Relaxed structures from a DFT study of the etch step (*O)3SiF + H2(g) → (*O)2SiHF + *OH (H2 breaking the Si-O back bond) on amorphous SiO2 with 4.1 OH per nm²

They can include metastable forms, forms that only their symmetry keeps from distorting, and reference structures, such as a clean host or a free molecule. Many lattices were held, and may come from another functional. Learned potentials proposed many of the starting structures, and made any amorphous part.

A slab (1 F, 13 H, 59 O and 29 Si atoms), relaxed in r2SCAN+rVV10 with the first 34 atoms held:
102
Lattice="12.0481 0 0 -0.1842 12.0409 0 0 0 25" pbc="T T F"
H 6.495 8.504 6
H 1.397 2.37 6.221
H 5.891 4.253 6.189
H 11.44 11.547 6.236
O 0.269 11.59 6.618
O 0.771 2.226 6.933
O 8.161 3.645 7.092
H 10.634 4.226 7.212
Si 6.606 3.958 7.436
Si 6.571 8.685 7.449
Si 0.771 0.764 7.654
O 7.192 10.182 7.744
H 2.94 4.14 7.884
Si 9.444 3.98 8.027
O 5.941 2.668 8.148
O 7.549 7.546 8.092
O 5.076 8.57 8.086
O 2.237 0.405 8.21
O 6.488 5.182 8.481
O 9.145 0.083 8.704
O 11.695 0.874 8.784
O 9.067 5.368 8.81
O 3.884 10.753 8.875
O 9.703 2.679 8.951
Si 7.654 6.183 8.968
Si 7.948 10.878 9
Si 3.326 0.06 9.346
Si 10.2 1.178 9.301
Si 4.285 9.267 9.312
O 8.806 9.659 9.647
O 2.968 8.441 9.835
O 6.863 11.426 10.101
O 5.329 9.28 10.562
O 2.308 11.819 10.685
Si 2.948 4.265 9.35
O 2.957 5.865 9.488
Si 5.348 2.519 9.648
O 4.479 1.151 9.66
O 4.319 3.708 10.001
O 1.722 3.57 10.189
O 7.349 6.474 10.524
Si 2.865 7.019 10.585
O 6.595 2.657 10.662
O 10.266 1.029 10.905
Si 9.277 9.532 11.195
O 1.454 6.794 11.354
O 10.831 9.891 11.387
O 4.171 7.026 11.56
Si 1.288 3.238 11.73
Si 7.16 11.553 11.709
O 11.727 3.049 11.795
O 9.001 8.057 11.766
O 9.055 3.136 11.902
Si 4.989 8.398 11.91
Si 10.376 2.187 12.041
Si 7.515 2.572 11.996
Si 7.687 7.127 11.952
O 8.405 10.584 12.062
Si 2.069 0.266 12.16
O 7.744 0.983 12.182
O 2.046 1.891 12.256
O 0.382 11.763 12.348
O 6.431 8.006 12.504
O 1.689 4.519 12.672
Si 11.644 10.399 12.684
Si 1.228 6.076 12.791
O 5.988 11.134 12.755
O 4.005 9.225 12.887
O 8.012 6.034 13.077
O 0.591 9.194 13.09
O 6.732 3.259 13.215
O 2.823 11.603 13.283
O 11.752 6.143 13.364
O 10.423 1.475 13.489
O 2.059 7.036 13.829
H 7.265 3.648 13.926
O 10.647 10.838 13.898
Si 3.453 10.277 13.983
Si 1.31 8.41 14.323
Si 6.153 11.038 14.385
Si 10.699 0.293 14.553
H 8.077 9.917 14.569
Si 8.294 6.217 14.669
O 9.711 7.009 14.845
O 7.151 9.821 14.828
Si 11.262 6.604 14.864
O 2.37 9.478 14.915
O 4.675 10.714 14.944
O 6.867 0.386 15.011
O 8.382 4.687 15.219
O 0.013 0.715 15.328
O 0.133 7.887 15.321
H 6.998 7.953 15.259
O 7.126 7.006 15.435
O 9.447 0.187 15.571
H 9.116 4.472 15.804
O 11.36 5.368 15.92
H 0.324 0.152 16.041
Si 8.038 0.831 16.034
H 8.088 2.287 16.118
H 0.163 4.964 16.105
F 7.722 0.245 17.469
